Relaxed structures from a DFT study of these cases:
- the Al-O pair (Al on Mo's site and interstitial O) in Mo (Im-3m); 108-site supercell
- Al on Mo's site in Mo (Im-3m); 108-site supercell
- interstitial O in Mo (Im-3m); 108-site supercell

They can include metastable forms, forms that only their symmetry keeps from distorting, and reference structures, such as a clean host or a free molecule. Many lattices were held, and may come from another functional. Learned potentials proposed many of the starting structures, and made any amorphous part.

A supercell with O in place of Mo (107 Mo and 1 O atoms), relaxed in r2SCAN:
108
Lattice="0 -9.4647 -9.4647 9.4647 -9.4647 0 -9.4647 -9.4647 0" pbc="T T T"
Mo -6.31 -18.929 -9.46
Mo 3.155 -18.929 -9.46
Mo -3.134 -25.218 -9.443
Mo -0.021 -25.218 -9.443
Mo -3.134 -22.106 -9.443
Mo -0.021 -22.106 -9.443
O -1.577 -23.662 -7.887
Mo 1.591 -23.662 -7.887
Mo -4.723 -20.516 -7.887
Mo -1.577 -20.493 -7.887
Mo 1.568 -20.516 -7.887
Mo 4.731 -20.505 -7.887
Mo -4.734 -17.354 -7.887
Mo -1.577 -17.36 -7.887
Mo 1.579 -17.354 -7.887
Mo 7.887 -17.366 -7.887
Mo -7.896 -17.343 -7.887
Mo 4.741 -17.343 -7.887
Mo -4.741 -14.197 -7.887
Mo -1.577 -14.197 -7.887
Mo 1.586 -14.197 -7.887
Mo 4.718 -14.197 -7.887
Mo -1.577 -11.034 -7.887
Mo 1.579 -11.04 -7.887
Mo -0.021 -25.218 -6.331
Mo -3.134 -22.106 -6.331
Mo -0.021 -22.106 -6.331
Mo -6.31 -18.929 -6.315
Mo -3.158 -18.93 -6.307
Mo 0.003 -18.93 -6.307
Mo 3.155 -18.929 -6.315
Mo -6.311 -15.777 -6.307
Mo -3.157 -15.777 -6.308
Mo 0.002 -15.777 -6.308
Mo 3.156 -15.777 -6.307
Mo 6.331 -15.753 -6.331
Mo -6.311 -12.617 -6.307
Mo -3.157 -12.617 -6.308
Mo 0.002 -12.617 -6.308
Mo 3.156 -12.617 -6.307
Mo -3.158 -9.464 -6.307
Mo 0.003 -9.464 -6.307
Mo -1.577 -20.516 -4.741
Mo 1.567 -20.518 -4.743
Mo -4.741 -17.361 -4.724
Mo -1.577 -17.354 -4.731
Mo 1.586 -17.361 -4.724
Mo 4.743 -17.341 -4.743
Mo -7.896 -14.197 -4.741
Mo -4.734 -14.197 -4.731
Mo -1.577 -14.197 -4.724
Mo 1.579 -14.197 -4.731
Mo 4.741 -14.197 -4.741
Mo 7.887 -14.197 -4.718
Mo 4.743 -11.053 -4.743
Mo -4.741 -11.033 -4.724
Mo -1.577 -11.04 -4.731
Mo 1.586 -11.033 -4.724
Mo -1.577 -7.878 -4.741
Mo 1.567 -7.876 -4.743
Mo -3.15 -18.929 -3.155
Mo -0.005 -18.929 -3.155
Mo -6.31 -15.77 -3.155
Mo -3.158 -15.777 -3.154
Mo 0.003 -15.777 -3.154
Mo 3.155 -15.77 -3.155
Mo -9.462 -12.617 -3.156
Mo -6.31 -12.624 -3.155
Mo -3.158 -12.617 -3.154
Mo 0.003 -12.617 -3.154
Mo 3.155 -12.624 -3.155
Mo 6.307 -12.617 -3.156
Mo -6.31 -9.465 -3.155
Mo -3.15 -9.465 -3.155
Mo -0.005 -9.465 -3.155
Mo 3.155 -9.465 -3.155
Mo -3.158 -6.313 -3.156
Mo 0.003 -6.313 -3.156
Mo -1.577 -17.343 -1.568
Mo 1.567 -17.341 -1.567
Mo -4.723 -14.197 -1.568
Mo -1.577 -14.197 -1.591
Mo 1.568 -14.197 -1.568
Mo 4.731 -14.197 -1.579
Mo -4.722 -11.053 -1.567
Mo -1.577 -11.051 -1.568
Mo 1.567 -11.053 -1.567
Mo -7.879 -11.033 -1.586
Mo 4.724 -11.033 -1.586
Mo 7.887 -11.04 -1.579
Mo -4.741 -7.896 -1.586
Mo -1.577 -7.889 -1.579
Mo 1.586 -7.896 -1.586
Mo 4.743 -7.876 -1.567
Mo -1.577 -4.732 -1.586
Mo 1.579 -4.732 -1.579
Mo -6.309 -12.617 -0.003
Mo 3.154 -12.617 -0.003
Mo 6.308 -12.617 -0.002
Mo -9.462 -9.464 -0.003
Mo -3.158 -9.466 -0.003
Mo 0.003 -9.466 -0.003
Mo 6.307 -9.464 -0.003
Mo -6.311 -6.313 -0.003
Mo -3.157 -6.312 -0.002
Mo 0.002 -6.312 -0.002
Mo 3.156 -6.313 -0.003
Mo 0.002 -3.153 -0.002

A supercell with O in place of Mo (107 Mo and 1 O atoms), relaxed in r2SCAN:
108
Lattice="0 -9.4647 -9.4647 9.4647 -9.4647 0 -9.4647 -9.4647 0" pbc="T T T"
Mo -6.31 -18.929 -9.456
Mo 3.155 -18.929 -9.456
Mo -3.119 -25.203 -9.407
Mo -0.036 -25.203 -9.407
Mo -3.119 -22.12 -9.407
Mo -0.036 -22.12 -9.407
O -1.577 -23.662 -9.175
Mo 1.581 -23.662 -7.852
Mo -4.72 -20.519 -7.892
Mo -1.577 -20.503 -7.852
Mo 1.565 -20.519 -7.892
Mo 4.727 -20.501 -7.894
Mo -4.738 -17.358 -7.894
Mo -1.577 -17.357 -7.893
Mo 1.583 -17.358 -7.894
Mo 7.887 -17.356 -7.852
Mo -7.899 -17.34 -7.892
Mo 4.744 -17.34 -7.892
Mo -4.737 -14.197 -7.893
Mo -1.577 -14.197 -7.91
Mo 1.583 -14.197 -7.893
Mo 4.728 -14.197 -7.852
Mo -1.577 -11.037 -7.893
Mo 1.583 -11.036 -7.894
Mo 0 -22.084 -6.305
Mo -3.158 -18.925 -6.307
Mo 0.003 -18.925 -6.307
Mo 3.155 -18.929 -6.304
Mo -6.306 -15.777 -6.307
Mo -3.157 -15.777 -6.318
Mo 0.002 -15.777 -6.318
Mo 3.151 -15.777 -6.307
Mo 6.31 -15.774 -6.305
Mo -6.306 -12.617 -6.307
Mo -3.157 -12.617 -6.318
Mo 0.002 -12.617 -6.318
Mo 3.151 -12.617 -6.307
Mo 6.31 -12.62 -6.305
Mo -3.158 -9.469 -6.307
Mo 0.003 -9.469 -6.307
Mo 3.155 -9.465 -6.304
Mo 0 -6.31 -6.305
Mo -1.577 -14.197 -4.788
Mo 7.887 -14.197 -4.764
Mo -1.577 -20.51 -4.729
Mo 1.567 -20.517 -4.744
Mo -4.743 -17.363 -4.731
Mo -1.577 -17.352 -4.739
Mo 1.588 -17.363 -4.731
Mo 4.743 -17.342 -4.744
Mo -7.89 -14.197 -4.729
Mo -4.733 -14.197 -4.739
Mo 1.578 -14.197 -4.739
Mo 4.736 -14.197 -4.729
Mo 4.743 -11.052 -4.744
Mo -4.743 -11.031 -4.731
Mo -1.577 -11.042 -4.739
Mo 1.588 -11.031 -4.731
Mo -1.577 -7.884 -4.729
Mo 1.567 -7.877 -4.744
Mo -0.002 -18.931 -3.154
Mo -3.161 -15.781 -3.164
Mo 0.007 -15.781 -3.164
Mo 3.156 -15.772 -3.154
Mo -6.311 -12.622 -3.154
Mo -3.161 -12.613 -3.164
Mo 0.007 -12.613 -3.164
Mo 3.156 -12.622 -3.154
Mo -3.153 -9.463 -3.154
Mo -0.002 -9.463 -3.154
Mo 6.312 -9.466 -3.154
Mo 3.153 -6.308 -3.154
Mo 6.31 -12.62 -3.149
Mo -6.31 -9.465 -3.149
Mo 3.155 -9.465 -3.149
Mo -3.155 -6.31 -3.149
Mo 0 -6.31 -3.149
Mo 0 -3.155 -3.149
Mo -1.577 -14.197 -1.75
Mo -1.577 -17.346 -1.577
Mo 1.567 -17.341 -1.565
Mo -4.726 -14.197 -1.577
Mo 1.571 -14.197 -1.577
Mo 4.727 -14.197 -1.579
Mo -4.722 -11.053 -1.565
Mo 1.567 -11.053 -1.565
Mo -7.88 -11.035 -1.586
Mo -1.577 -11.048 -1.577
Mo 4.725 -11.035 -1.586
Mo 7.887 -11.037 -1.579
Mo -4.74 -7.895 -1.586
Mo -1.577 -7.892 -1.579
Mo 1.585 -7.895 -1.586
Mo 4.743 -7.877 -1.565
Mo -1.577 -4.732 -1.59
Mo 1.582 -4.732 -1.579
Mo 0.001 -18.917 -0.001
Mo 3.142 -15.775 -0.001
Mo -6.297 -12.619 -0.001
Mo 3.142 -12.619 -0.001
Mo 6.305 -12.615 -0.002
Mo -3.156 -9.478 -0.001
Mo 0.001 -9.478 -0.001
Mo 6.309 -9.452 -0.001
Mo -3.159 -6.314 -0.002
Mo 0.005 -6.314 -0.002
Mo 3.168 -6.31 -0.001
Mo 0.005 -3.15 -0.002

A supercell with interstitial O (108 Mo and 1 O atoms), relaxed in r2SCAN:
109
Lattice="0 -9.4647 -9.4647 9.4647 -9.4647 0 -9.4647 -9.4647 0" pbc="T T T"
Mo -3.154 -18.928 -9.457
Mo 0.004 -18.931 -9.457
Mo 3.155 -18.928 -9.462
Mo -3.154 -15.776 -9.457
Mo 0.004 -15.773 -9.457
Mo 3.155 -15.776 -9.462
Mo 7.951 -17.352 -8.082
Mo 1.577 -23.665 -7.886
Mo -1.573 -23.648 -7.898
Mo -4.736 -20.499 -7.889
Mo -1.578 -20.499 -7.886
Mo 1.576 -20.512 -7.887
Mo 4.715 -20.536 -7.897
Mo -7.878 -17.352 -7.892
Mo -4.729 -17.352 -7.887
Mo -1.578 -17.352 -7.876
Mo 1.574 -17.352 -7.881
Mo 4.687 -17.352 -7.915
Mo -4.736 -14.205 -7.889
Mo -1.578 -14.205 -7.886
Mo 1.576 -14.192 -7.887
Mo 4.715 -14.168 -7.897
Mo -1.573 -11.056 -7.898
Mo 1.577 -11.039 -7.886
Mo -0.003 -22.074 -6.31
Mo -3.158 -22.035 -6.31
Mo -6.306 -18.923 -6.31
Mo -3.155 -18.918 -6.31
Mo -0.003 -18.929 -6.31
Mo 3.145 -18.934 -6.31
O 7.099 -17.352 -6.31
Mo -6.306 -15.781 -6.31
Mo -3.155 -15.786 -6.31
Mo -0.003 -15.775 -6.31
Mo 3.145 -15.77 -6.31
Mo -9.419 -15.746 -6.31
Mo 6.246 -15.58 -6.31
Mo -3.158 -12.669 -6.31
Mo -6.316 -12.632 -6.31
Mo -0.003 -12.63 -6.31
Mo 3.148 -12.607 -6.31
Mo -3.219 -9.659 -6.31
Mo 0.045 -9.493 -6.31
Mo -1.578 -20.499 -4.734
Mo 1.576 -20.512 -4.733
Mo -4.729 -17.352 -4.733
Mo -1.578 -17.352 -4.744
Mo 1.574 -17.352 -4.739
Mo 4.687 -17.352 -4.704
Mo -7.888 -14.2 -4.734
Mo -4.736 -14.205 -4.731
Mo -1.578 -14.205 -4.734
Mo 1.576 -14.192 -4.733
Mo 4.715 -14.168 -4.723
Mo 7.892 -14.183 -4.721
Mo -4.75 -11.072 -4.723
Mo -1.573 -11.056 -4.721
Mo 1.577 -11.039 -4.734
Mo 4.728 -11.034 -4.731
Mo 1.587 -7.887 -4.728
Mo -1.514 -7.887 -4.538
Mo -3.154 -18.928 -3.162
Mo 0.004 -18.931 -3.163
Mo 3.155 -18.928 -3.158
Mo -3.154 -15.776 -3.162
Mo 0.004 -15.773 -3.163
Mo 3.155 -15.776 -3.158
Mo -3.156 -12.626 -3.154
Mo -0.001 -12.619 -3.154
Mo 6.309 -12.613 -3.154
Mo -0.001 -3.155 -3.154
Mo 6.305 -15.763 -3.141
Mo -6.318 -12.624 -3.148
Mo 3.146 -12.615 -3.148
Mo -3.16 -9.476 -3.141
Mo 0.018 -9.474 -3.125
Mo 3.156 -9.464 -3.149
Mo 0.018 -6.3 -3.125
Mo 3.156 -6.31 -3.149
Mo -1.574 -17.352 -1.627
Mo 1.584 -17.352 -1.59
Mo -4.731 -14.197 -1.577
Mo -1.576 -14.196 -1.584
Mo 1.586 -14.191 -1.582
Mo 4.733 -14.197 -1.578
Mo -7.879 -11.049 -1.582
Mo -4.731 -11.043 -1.578
Mo -1.576 -11.043 -1.571
Mo 1.586 -11.049 -1.573
Mo 4.733 -11.043 -1.577
Mo 7.888 -11.043 -1.584
Mo -4.729 -7.887 -1.568
Mo 1.584 -7.887 -1.565
Mo 4.735 -7.887 -1.587
Mo -1.576 -4.731 -1.571
Mo 1.586 -4.726 -1.573
Mo -1.574 -7.887 -1.528
Mo 0.018 -18.939 -0.03
Mo -3.16 -15.763 -0.014
Mo 0.018 -15.765 -0.03
Mo 3.156 -15.775 -0.005
Mo -6.318 -12.615 -0.006
Mo -3.156 -12.613 -0.001
Mo -0.001 -12.62 -0.001
Mo 3.146 -12.624 -0.006
Mo -6.308 -9.464 -0.005
Mo 6.305 -9.476 -0.014
Mo -3.156 -3.162 -0.001
Mo -0.001 -3.154 -0.001

A supercell with Al in place of Mo and interstitial O (1 Al, 107 Mo and 1 O atoms), relaxed in r2SCAN:
109
Lattice="0 -9.4647 -9.4647 9.4647 -9.4647 0 -9.4647 -9.4647 0" pbc="T T T"
Mo -6.311 -18.926 -9.464
Mo 3.156 -18.926 -9.464
O -1.577 -25.061 -7.887
Mo 1.574 -23.637 -7.887
Al -1.577 -23.288 -7.887
Mo -4.743 -20.49 -7.887
Mo -1.577 -20.491 -7.887
Mo 1.588 -20.49 -7.887
Mo 4.73 -20.523 -7.887
Mo 7.887 -17.589 -7.887
Mo -7.884 -17.364 -7.887
Mo -4.735 -17.351 -7.887
Mo -1.577 -17.358 -7.887
Mo 1.58 -17.351 -7.887
Mo 4.729 -17.364 -7.887
Mo -4.739 -14.205 -7.887
Mo -1.577 -14.224 -7.887
Mo 1.584 -14.205 -7.887
Mo 4.735 -14.172 -7.887
Mo -1.577 -11.125 -7.887
Mo 1.579 -11.058 -7.887
Mo 0.037 -22.038 -6.272
Mo -6.311 -18.926 -6.311
Mo -3.158 -18.91 -6.307
Mo 0.003 -18.91 -6.307
Mo 3.156 -18.926 -6.311
Mo -9.444 -15.755 -6.289
Mo -6.312 -15.771 -6.31
Mo -3.156 -15.772 -6.308
Mo 0.001 -15.772 -6.308
Mo 3.157 -15.771 -6.31
Mo 6.289 -15.755 -6.289
Mo -6.302 -12.615 -6.307
Mo -3.157 -12.632 -6.308
Mo 0.002 -12.632 -6.308
Mo 3.147 -12.615 -6.307
Mo 6.272 -12.573 -6.272
Mo -3.161 -9.487 -6.304
Mo 0.006 -9.487 -6.304
Mo -1.577 -20.49 -4.722
Mo 1.581 -20.506 -4.729
Mo -4.74 -17.357 -4.725
Mo -1.577 -17.351 -4.729
Mo 1.585 -17.357 -4.725
Mo 4.74 -17.34 -4.74
Mo -7.889 -14.206 -4.735
Mo -4.738 -14.203 -4.727
Mo -1.577 -14.205 -4.725
Mo 1.583 -14.203 -4.727
Mo 4.735 -14.206 -4.735
Mo 7.887 -14.172 -4.735
Mo -1.577 -11.058 -4.73
Mo -4.74 -11.043 -4.724
Mo 1.586 -11.043 -4.724
Mo 4.729 -11.041 -4.729
Mo -1.577 -7.9 -4.729
Mo 1.569 -7.875 -4.74
Mo -3.154 -18.926 -3.154
Mo -0.001 -18.926 -3.154
Mo 3.155 -18.923 -3.155
Mo -6.31 -15.767 -3.155
Mo -3.154 -15.771 -3.153
Mo -0.001 -15.771 -3.153
Mo 3.155 -15.767 -3.155
Mo 6.31 -15.771 -3.157
Mo -6.31 -12.612 -3.155
Mo -3.157 -12.615 -3.162
Mo 0.002 -12.615 -3.162
Mo 3.155 -12.612 -3.155
Mo -3.154 -9.461 -3.156
Mo -0.001 -9.461 -3.156
Mo 3.155 -9.459 -3.155
Mo -0.001 -6.306 -3.157
Mo 6.307 -12.615 -3.147
Mo 0.002 -3.151 -3.147
Mo -1.577 -17.364 -1.581
Mo 1.569 -17.34 -1.569
Mo -4.73 -14.206 -1.575
Mo -1.577 -14.172 -1.574
Mo 1.575 -14.206 -1.575
Mo 4.727 -14.203 -1.583
Mo 7.887 -11.058 -1.579
Mo -7.879 -11.043 -1.586
Mo -4.736 -11.041 -1.581
Mo -1.577 -11.025 -1.588
Mo 1.581 -11.041 -1.581
Mo 4.724 -11.043 -1.586
Mo -4.74 -7.892 -1.585
Mo -1.577 -7.887 -1.58
Mo 1.585 -7.892 -1.585
Mo 4.74 -7.875 -1.569
Mo -1.577 -4.741 -1.584
Mo 1.583 -4.738 -1.583
Mo -3.175 -15.755 -0.02
Mo 0.02 -15.755 -0.02
Mo 3.153 -15.771 0.001
Mo -3.192 -12.573 -0.037
Mo 0.037 -12.573 -0.037
Mo 3.162 -12.615 -0.002
Mo 6.304 -9.487 -0.006
Mo -3.158 -9.446 -0.003
Mo 0.003 -9.446 -0.003
Mo -3.156 -6.307 -0.001
Mo 0.001 -6.307 -0.001
Mo 3.157 -6.306 0.001
Mo -3.157 -3.168 -0.002
Mo 0.002 -3.168 -0.002
Mo 3.147 -3.151 -0.002
Mo 0.006 -0.022 -0.006

A supercell with Al in place of Mo and interstitial O (1 Al, 107 Mo and 1 O atoms), relaxed in r2SCAN:
109
Lattice="0 -9.4647 -9.4647 9.4647 -9.4647 0 -9.4647 -9.4647 0" pbc="T T T"
Mo 3.156 -22.08 -9.462
Mo -6.318 -18.937 -9.455
Mo -3.155 -18.936 -9.456
Mo 0.005 -18.928 -9.462
Mo 9.457 -18.922 -9.454
Mo -6.316 -15.775 -9.456
Mo 0.006 -15.773 -9.457
Mo -3.154 -12.614 -9.457
Mo 0.008 -12.612 -9.459
Mo 3.162 -12.627 -9.454
Mo -3.155 -15.774 -9.433
Mo 1.537 -23.659 -7.887
Al -1.499 -23.584 -7.887
Mo -4.727 -20.517 -7.887
Mo -1.575 -20.547 -7.887
Mo 1.583 -20.502 -7.887
Mo 4.73 -20.507 -7.887
Mo -4.738 -17.358 -7.887
Mo -1.576 -17.368 -7.887
Mo 1.577 -17.354 -7.887
Mo 4.691 -17.394 -7.887
Mo -7.898 -17.347 -7.887
Mo 7.892 -17.335 -7.887
O 6.149 -15.936 -7.887
Mo -4.748 -14.195 -7.887
Mo -1.576 -14.195 -7.887
Mo 1.588 -14.201 -7.887
Mo 4.749 -14.192 -7.887
Mo -1.581 -11.032 -7.887
Mo 1.578 -11.041 -7.887
Mo 0.031 -22.053 -6.277
Mo 3.156 -22.08 -6.312
Mo -3.155 -18.936 -6.318
Mo 0.005 -18.928 -6.312
Mo 3.15 -18.934 -6.311
Mo -6.316 -15.775 -6.318
Mo -3.155 -15.774 -6.342
Mo 0.006 -15.773 -6.318
Mo 3.141 -15.774 -6.284
Mo -3.154 -12.614 -6.318
Mo 0.008 -12.612 -6.315
Mo 3.162 -12.627 -6.32
Mo 6.305 -12.614 -6.285
Mo -3.155 -9.478 -6.284
Mo -0.008 -9.457 -6.32
Mo 3.147 -9.473 -6.319
Mo 0.005 -6.315 -6.285
Mo 6.316 -15.768 -5.964
Mo -4.742 -17.361 -4.756
Mo -1.574 -17.357 -4.756
Mo -4.738 -14.194 -4.756
Mo -1.572 -14.192 -4.751
Mo -1.574 -20.504 -4.727
Mo 1.574 -20.51 -4.73
Mo 1.579 -17.358 -4.728
Mo 4.725 -17.359 -4.692
Mo -7.884 -14.193 -4.727
Mo 1.579 -14.194 -4.735
Mo 4.721 -14.185 -4.685
Mo 7.901 -14.183 -4.701
Mo -4.739 -11.041 -4.728
Mo -1.574 -11.041 -4.735
Mo 1.581 -11.038 -4.728
Mo 4.735 -11.045 -4.739
Mo -1.566 -7.899 -4.685
Mo 1.575 -7.885 -4.739
Mo -3.157 -15.777 -3.274
Mo -3.152 -18.938 -3.178
Mo 0.006 -18.934 -3.157
Mo -6.318 -15.771 -3.178
Mo 0.004 -15.772 -3.176
Mo -6.314 -12.614 -3.157
Mo -3.153 -12.616 -3.176
Mo 0.007 -12.612 -3.166
Mo 3.151 -12.614 -3.153
Mo 0.006 -9.469 -3.153
Mo 3.151 -9.468 -3.163
Mo 3.146 -15.771 -3.132
Mo -9.458 -12.612 -3.144
Mo 6.312 -12.616 -3.133
Mo -6.314 -9.468 -3.146
Mo -3.152 -9.473 -3.132
Mo 0.004 -6.308 -3.133
Mo -3.157 -6.312 -3.036
Mo -1.566 -17.364 -1.625
Mo 1.575 -17.349 -1.571
Mo -4.744 -14.185 -1.625
Mo -1.564 -14.183 -1.609
Mo 1.581 -14.193 -1.583
Mo 4.727 -14.194 -1.554
Mo -7.883 -11.038 -1.581
Mo -4.73 -11.045 -1.571
Mo -1.574 -11.039 -1.583
Mo 1.574 -11.045 -1.58
Mo 4.726 -11.041 -1.582
Mo 7.89 -11.041 -1.574
Mo -4.742 -7.896 -1.554
Mo -1.574 -7.893 -1.554
Mo 1.579 -7.894 -1.582
Mo 4.725 -7.894 -1.618
Mo -1.572 -4.727 -1.559
Mo 1.579 -4.729 -1.574
Mo -3.149 -15.768 -0.345
Mo 0.005 -15.78 -0.025
Mo -3.16 -12.614 -0.025
Mo 0.031 -12.589 -0.032
Mo 3.15 -9.469 0.001
Mo 6.31 -9.478 -0.026
Mo 3.141 -6.31 -0.026

A supercell with Al in place of Mo and interstitial O (1 Al, 107 Mo and 1 O atoms), relaxed in r2SCAN:
109
Lattice="0 -9.4647 -9.4647 9.4647 -9.4647 0 -9.4647 -9.4647 0" pbc="T T T"
Mo -3.155 -15.773 -9.458
O 1.31 -25.234 -7.887
Al -1.617 -23.63 -7.887
Mo 1.602 -23.314 -7.887
Mo -4.727 -20.525 -7.887
Mo -1.579 -20.527 -7.887
Mo 4.743 -20.488 -7.887
Mo 1.585 -20.388 -7.887
Mo -7.844 -17.686 -7.887
Mo -4.732 -17.362 -7.887
Mo -1.582 -17.357 -7.887
Mo 7.856 -17.357 -7.887
Mo 1.574 -17.322 -7.887
Mo 4.731 -17.35 -7.887
Mo -4.742 -14.186 -7.887
Mo -1.582 -14.205 -7.887
Mo 1.587 -14.227 -7.887
Mo 4.779 -14.207 -7.887
Mo 1.581 -11.156 -7.887
Mo -1.58 -11.057 -7.887
Mo 0.01 -22.028 -6.285
Mo 3.178 -22.029 -6.296
Mo -3.154 -18.924 -6.307
Mo -0.005 -18.904 -6.307
Mo 3.159 -18.902 -6.307
Mo -6.283 -15.774 -6.28
Mo -3.155 -15.773 -6.316
Mo -0.004 -15.773 -6.306
Mo 3.154 -15.772 -6.307
Mo 6.294 -15.796 -6.29
Mo -3.152 -12.621 -6.309
Mo -0.004 -12.641 -6.305
Mo 3.158 -12.646 -6.305
Mo 6.294 -12.6 -6.289
Mo -3.155 -9.469 -6.307
Mo -0.008 -9.502 -6.299
Mo 3.175 -9.52 -6.299
Mo -0.023 -6.319 -6.289
Mo 7.884 -14.197 -4.772
Mo -1.583 -20.497 -4.723
Mo 1.574 -20.487 -4.728
Mo -4.743 -17.347 -4.736
Mo -1.585 -17.348 -4.726
Mo 1.577 -17.347 -4.723
Mo 4.737 -17.345 -4.728
Mo -7.885 -14.179 -4.729
Mo -4.741 -14.208 -4.74
Mo -1.585 -14.201 -4.715
Mo 1.575 -14.203 -4.725
Mo 4.733 -14.199 -4.721
Mo -1.582 -11.05 -4.726
Mo 1.58 -11.059 -4.725
Mo -4.726 -11.035 -4.72
Mo 4.742 -11.05 -4.727
Mo -1.581 -7.892 -4.73
Mo 1.573 -7.901 -4.733
Mo -0.009 -18.928 -3.154
Mo -3.156 -15.774 -3.159
Mo 3.147 -15.771 -3.156
Mo -6.308 -12.623 -3.155
Mo -3.156 -12.616 -3.159
Mo -0.004 -12.622 -3.153
Mo 3.156 -12.623 -3.155
Mo 6.309 -12.616 -3.15
Mo 9.461 -12.622 -3.157
Mo -6.311 -9.462 -3.153
Mo -3.155 -9.468 -3.155
Mo -0.009 -9.463 -3.156
Mo 3.154 -9.462 -3.156
Mo 6.309 -9.468 -3.155
Mo -3.156 -6.309 -3.151
Mo -0.004 -6.31 -3.166
Mo 3.147 -6.306 -3.154
Mo -0.004 -15.775 -3.144
Mo -1.581 -17.356 -1.58
Mo 1.573 -17.366 -1.576
Mo -4.732 -14.199 -1.589
Mo 1.58 -14.179 -1.581
Mo 4.724 -14.208 -1.57
Mo -7.885 -11.059 -1.585
Mo 7.883 -11.05 -1.583
Mo -4.723 -11.05 -1.583
Mo -1.583 -11.032 -1.587
Mo 1.574 -11.022 -1.582
Mo 4.738 -11.035 -1.589
Mo -4.743 -7.882 -1.574
Mo -1.585 -7.884 -1.584
Mo 1.577 -7.882 -1.587
Mo 4.737 -7.88 -1.581
Mo -1.585 -4.737 -1.595
Mo 1.575 -4.739 -1.585
Mo -1.581 -14.197 -1.538
Mo -0.023 -15.784 -0.021
Mo 3.182 -15.774 -0.03
Mo -3.171 -12.6 -0.021
Mo 0.01 -12.563 -0.025
Mo 3.178 -12.564 -0.014
Mo -6.29 -9.52 -0.011
Mo -3.154 -9.459 -0.003
Mo 6.31 -9.469 -0.003
Mo -0.005 -9.439 -0.003
Mo 3.159 -9.437 -0.002
Mo -0.004 -6.308 -0.004
Mo 3.154 -6.308 -0.003
Mo 6.294 -6.331 -0.02
Mo -3.152 -3.157 -0.001
Mo -0.004 -3.176 -0.005
Mo 3.158 -3.181 -0.004
Mo -0.008 -0.037 -0.011
